Relaxed surfaces of Re10Si9Ga11 (P4)

Miller indices refer to the conventional cell with roughly a = 7.1 Å, c = 8.0 Å. A slab's termination, or an adsorbate's site, needn't be the most stable one. Unless it was free, the lattice is the bulk crystal's, which may come from another functional.

A (001) slab (11 Ga, 10 Re and 9 Si atoms), relaxed in RPBE with the first 15 atoms held:
30
Lattice="7.2248 0 0 0 7.2248 0 0 0 21.3369" pbc="T T F"
Ga 4.296 1.435 5.995
Ga 1.435 2.929 5.995
Ga 5.79 4.296 5.995
Ga 2.929 5.79 5.995
Si 0 0 6.325
Re 2.178 0.718 7.543
Re 6.507 2.178 7.543
Re 3.612 3.612 7.474
Re 0.718 5.047 7.543
Re 5.047 6.507 7.543
Si 4.357 1.436 8.714
Si 1.436 2.867 8.714
Si 5.789 4.357 8.714
Si 2.867 5.789 8.714
Ga 0 0 8.814
Ga 3.612 3.612 10.039
Si 2.178 0.74 10.101
Si 6.485 2.178 10.101
Si 0.74 5.047 10.101
Si 5.047 6.485 10.101
Re 4.345 1.408 11.25
Re 1.408 2.88 11.25
Re 5.817 4.345 11.25
Re 2.88 5.817 11.25
Re 0 0 11.381
Ga 3.612 3.612 12.721
Ga 2.187 0.721 12.793
Ga 6.504 2.187 12.793
Ga 0.721 5.038 12.793
Ga 5.038 6.504 12.793

A (001) slab with C added as an adsorbate (1 C, 11 Ga, 10 Re and 9 Si atoms), relaxed in RPBE with the first 15 atoms held:
31
Lattice="7.2248 0 0 0 7.2248 0 0 0 21.3369" pbc="T T F"
Ga 2.183 0.72 6.029
Ga 6.505 2.183 6.029
Ga 0.72 5.042 6.029
Ga 5.042 6.505 6.029
Ga 3.612 3.612 6.091
Re 0 0 7.452
Re 4.344 1.405 7.575
Re 1.405 2.881 7.575
Re 5.819 4.344 7.575
Re 2.881 5.819 7.575
Si 2.182 0.747 8.719
Si 6.478 2.182 8.719
Si 0.747 5.042 8.719
Si 5.042 6.478 8.719
Ga 3.612 3.612 8.768
Ga 7.195 0.01 10.016
Si 4.36 1.441 10.119
Si 1.437 2.866 10.106
Si 5.774 4.378 10.112
Si 2.905 5.759 10.125
Re 2.164 0.672 11.265
Re 6.515 2.182 11.314
Re 0.747 5.088 11.279
Re 3.598 3.613 11.372
Re 5.043 6.516 11.367
Si 7.002 0.167 12.722
Ga 4.235 1.414 12.836
Ga 1.437 2.92 12.807
Ga 5.832 4.331 12.773
C 1.392 6.532 12.767
Ga 3.131 5.634 13.103

A (001) slab with C added as an adsorbate (1 C, 11 Ga, 10 Re and 9 Si atoms), relaxed in RPBE with the first 15 atoms held:
31
Lattice="7.2248 0 0 0 7.2248 0 0 0 21.3369" pbc="T T F"
Ga 2.183 0.72 6.029
Ga 6.505 2.183 6.029
Ga 0.72 5.042 6.029
Ga 5.042 6.505 6.029
Ga 3.612 3.612 6.091
Re 0 0 7.452
Re 4.344 1.405 7.575
Re 1.405 2.881 7.575
Re 5.819 4.344 7.575
Re 2.881 5.819 7.575
Si 2.182 0.747 8.719
Si 6.478 2.182 8.719
Si 0.747 5.042 8.719
Si 5.042 6.478 8.719
Ga 3.612 3.612 8.768
Ga 0.013 0.004 9.978
Si 1.388 2.898 10.127
Si 5.799 4.36 10.104
Si 2.864 5.795 10.126
Si 4.394 1.417 10.158
Re 5.057 6.46 11.24
Re 2.191 0.775 11.317
Re 6.519 2.173 11.259
Re 0.722 5.075 11.304
Re 3.567 3.561 11.409
Si 7.151 0.053 12.469
C 2.859 2.153 12.762
Ga 5.715 4.194 12.799
Ga 2.899 5.791 12.839
Ga 1.126 3.148 13.118
Ga 3.764 0.784 13.986

A (001) slab with C added as an adsorbate (1 C, 11 Ga, 10 Re and 9 Si atoms), relaxed in RPBE with the first 15 atoms held:
31
Lattice="7.2248 0 0 0 7.2248 0 0 0 21.3369" pbc="T T F"
Ga 4.296 1.435 5.995
Ga 1.435 2.929 5.995
Ga 5.79 4.296 5.995
Ga 2.929 5.79 5.995
Si 0 0 6.325
Re 2.178 0.718 7.543
Re 6.507 2.178 7.543
Re 3.612 3.612 7.474
Re 0.718 5.047 7.543
Re 5.047 6.507 7.543
Si 4.357 1.436 8.714
Si 1.436 2.867 8.714
Si 5.789 4.357 8.714
Si 2.867 5.789 8.714
Ga 0 0 8.814
Ga 3.615 3.611 10.043
Si 2.22 0.72 10.124
Si 6.443 2.194 10.126
Si 0.746 5.042 10.09
Si 5.029 6.482 10.093
Re 4.354 1.412 11.288
Re 1.386 2.815 11.269
Re 5.842 4.362 11.269
Re 2.868 5.812 11.283
Re 0.023 0.06 11.368
Ga 3.566 3.562 12.679
C 0.715 1.456 12.771
Ga 0.727 5.059 12.751
Ga 5.093 6.549 12.754
Ga 2.434 0.501 13.151
Ga 6.268 2.472 13.187

A (001) slab (11 Ga, 10 Re and 9 Si atoms), relaxed in RPBE with the first 15 atoms held:
30
Lattice="7.2248 0 0 0 7.2248 0 0 0 21.3369" pbc="T T F"
Ga 2.183 0.72 6.029
Ga 6.505 2.183 6.029
Ga 0.72 5.042 6.029
Ga 5.042 6.505 6.029
Ga 3.612 3.612 6.091
Re 0 0 7.452
Re 4.344 1.405 7.575
Re 1.405 2.881 7.575
Re 5.819 4.344 7.575
Re 2.881 5.819 7.575
Si 2.182 0.747 8.719
Si 6.478 2.182 8.719
Si 0.747 5.042 8.719
Si 5.042 6.478 8.719
Ga 3.612 3.612 8.768
Ga -0.001 0 9.977
Si 4.359 1.439 10.111
Si 1.439 2.866 10.111
Si 5.785 4.359 10.111
Si 2.866 5.786 10.112
Re 2.175 0.717 11.283
Re 6.508 2.176 11.284
Re 0.716 5.05 11.283
Re 5.049 6.508 11.284
Re 3.612 3.612 11.36
Si 0 0 12.477
Ga 4.293 1.431 12.833
Ga 1.43 2.932 12.833
Ga 5.793 4.294 12.832
Ga 2.931 5.794 12.835

A (001) slab with O added as an adsorbate (11 Ga, 1 O, 10 Re and 9 Si atoms), relaxed in RPBE with the first 15 atoms held:
31
Lattice="7.2248 0 0 0 7.2248 0 0 0 21.3369" pbc="T T F"
Ga 2.183 0.72 6.029
Ga 6.505 2.183 6.029
Ga 0.72 5.042 6.029
Ga 5.042 6.505 6.029
Ga 3.612 3.612 6.091
Re 0 0 7.452
Re 4.344 1.405 7.575
Re 1.405 2.881 7.575
Re 5.819 4.344 7.575
Re 2.881 5.819 7.575
Si 2.182 0.747 8.719
Si 6.478 2.182 8.719
Si 0.747 5.042 8.719
Si 5.042 6.478 8.719
Ga 3.612 3.612 8.768
Ga 0 0 10.006
Si 4.361 1.439 10.111
Si 1.439 2.864 10.111
Si 5.786 4.361 10.111
Si 2.864 5.786 10.112
Re 2.178 0.713 11.276
Re 6.512 2.178 11.275
Re 0.713 5.047 11.276
Re 5.047 6.512 11.275
Re 3.613 3.613 11.387
Si 0 0 12.648
Ga 4.336 1.424 12.808
Ga 1.424 2.888 12.808
Ga 5.801 4.336 12.808
Ga 2.889 5.801 12.808
O 7.221 0.005 14.222

A (001) slab with O added as an adsorbate (11 Ga, 1 O, 10 Re and 9 Si atoms), relaxed in RPBE with the first 15 atoms held:
31
Lattice="7.2248 0 0 0 7.2248 0 0 0 21.3369" pbc="T T F"
Ga 2.183 0.72 6.029
Ga 6.505 2.183 6.029
Ga 0.72 5.042 6.029
Ga 5.042 6.505 6.029
Ga 3.612 3.612 6.091
Re 0 0 7.452
Re 4.344 1.405 7.575
Re 1.405 2.881 7.575
Re 5.819 4.344 7.575
Re 2.881 5.819 7.575
Si 2.182 0.747 8.719
Si 6.478 2.182 8.719
Si 0.747 5.042 8.719
Si 5.042 6.478 8.719
Ga 3.612 3.612 8.768
Ga 7.199 0.005 9.991
Si 4.387 1.446 10.133
Si 1.436 2.862 10.099
Si 5.761 4.355 10.134
Si 2.882 5.783 10.117
Re 2.186 0.722 11.208
Re 0.711 5.04 11.204
Re 6.547 2.175 11.344
Re 5.055 6.518 11.344
Re 3.568 3.611 11.409
Si 0.123 7.163 12.571
Ga 4.304 1.431 12.842
Ga 1.42 2.915 12.828
Ga 5.767 4.328 12.849
Ga 2.67 5.873 12.895
O 1.009 6.742 13.911
